Relaxed structures: Fm-3m Cu(100) on P63/mmc Sc2O2S(0001)

5 cells of Cu(100) on 3 of Sc2O2S(0001), with [001] along [11-20]; the film is strained by +2.7% and −1.2% in the plane and −0.8% along its normal. The learned potential PET-MAD placed the film on the substrate, for up to three pairs of terminations. DFT then relaxed up to 6 Å on each side of the interface, with the rest of the substrate held and the rest of the film rigid, and the same atoms of each slab alone.

The interface (Cu35O18S9Sc18), relaxed in r2SCAN+rVV10:
80
Lattice="3.5274 0 0 -1.7637 9.1644 0 0 0 43.2" pbc="T T F"
O -0.003 2.038 6.739
O 1.761 5.092 6.739
O -0.003 8.147 6.739
Sc 1.759 1.018 7.316
Sc -0.004 4.072 7.316
Sc 1.759 7.127 7.316
S 1.76 3.054 9.099
S -0.004 6.109 9.099
S 1.76 9.163 9.099
Sc 1.76 1.016 10.887
Sc -0.003 4.071 10.887
Sc 1.76 7.126 10.887
O -0.004 2.036 11.403
O 1.76 5.091 11.403
O -0.004 8.146 11.403
O 1.764 1.018 13.034
O 0 4.073 13.034
O 1.764 7.128 13.034
Sc 0 2.036 13.557
Sc 1.764 5.091 13.557
Sc 0 8.146 13.557
S 0 0 15.35
S 1.764 3.055 15.35
S 0 6.11 15.35
Sc 0 2.036 17.142
Sc 1.764 5.091 17.142
Sc 0 8.146 17.142
O 1.764 1.018 17.666
O 0 4.073 17.666
O 1.764 7.128 17.666
O 0.001 2.027 19.291
O 1.764 5.092 19.282
O 0.001 8.156 19.298
Sc 1.764 1.021 19.818
Sc 0.001 4.071 19.799
Sc 1.764 7.128 19.806
S 1.767 3.042 21.584
S 0.003 6.116 21.566
S 0.002 0.013 21.654
Sc 0.008 4.088 23.318
Sc 1.77 7.121 23.372
Sc 1.769 1.022 23.471
O 0.003 2.117 23.935
O 1.768 5.083 23.858
O 0.003 8.062 23.954
Cu 1.773 4.963 25.87
Cu 0.022 2.952 25.975
Cu 0.014 6.936 25.976
Cu 1.78 8.698 26.201
Cu 1.782 1.239 26.296
Cu 0.015 4.955 27.636
Cu 1.778 3.202 27.746
Cu 1.781 6.742 27.725
Cu 0.018 1.315 27.919
Cu 0.018 8.58 27.899
Cu 0.017 3.176 29.545
Cu 1.781 4.968 29.527
Cu 0.016 6.74 29.54
Cu 1.781 1.322 29.592
Cu 1.782 8.589 29.591
Cu 0.017 1.293 31.317
Cu 1.781 3.126 31.317
Cu 0.017 4.959 31.317
Cu 1.781 6.792 31.317
Cu 0.018 8.625 31.317
Cu 1.78 1.294 33.055
Cu 0.016 3.127 33.055
Cu 1.78 4.96 33.055
Cu 0.016 6.793 33.055
Cu 1.78 8.626 33.055
Cu 0.015 1.292 34.819
Cu 1.778 3.124 34.819
Cu 0.015 4.957 34.819
Cu 1.779 6.79 34.819
Cu 0.015 8.623 34.819
Cu 1.778 1.291 36.521
Cu 0.014 3.124 36.521
Cu 1.778 4.957 36.521
Cu 0.014 6.79 36.521
Cu 1.778 8.623 36.521

The strained slab of Fm-3m Cu(100) alone (Cu35), relaxed in r2SCAN+rVV10:
35
Lattice="3.5274 0 0 -1.7637 9.1644 0 0 0 24" pbc="T T F"
Cu 1.789 1.296 6.796
Cu 0.026 3.13 6.795
Cu 1.79 4.963 6.796
Cu 0.026 6.796 6.796
Cu 1.79 8.629 6.796
Cu 0.026 1.299 8.501
Cu 1.79 3.131 8.501
Cu 0.026 4.964 8.501
Cu 1.79 6.797 8.501
Cu 0.026 8.63 8.501
Cu 1.791 1.299 10.264
Cu 0.028 3.132 10.264
Cu 1.791 4.964 10.264
Cu 0.028 6.797 10.264
Cu 1.791 8.63 10.264
Cu 0.029 1.299 12.001
Cu 1.792 3.132 12.001
Cu 0.029 4.964 12.001
Cu 1.792 6.797 12.001
Cu 0.029 8.63 12.001
Cu 1.791 1.3 13.738
Cu 0.028 3.132 13.738
Cu 1.791 4.965 13.738
Cu 0.028 6.798 13.738
Cu 1.791 8.631 13.738
Cu 0.026 1.297 15.502
Cu 1.79 3.13 15.502
Cu 0.026 4.963 15.502
Cu 1.79 6.795 15.502
Cu 0.026 8.628 15.502
Cu 1.789 1.296 17.204
Cu 0.026 3.129 17.204
Cu 1.789 4.962 17.204
Cu 0.025 6.795 17.204
Cu 1.789 8.628 17.204
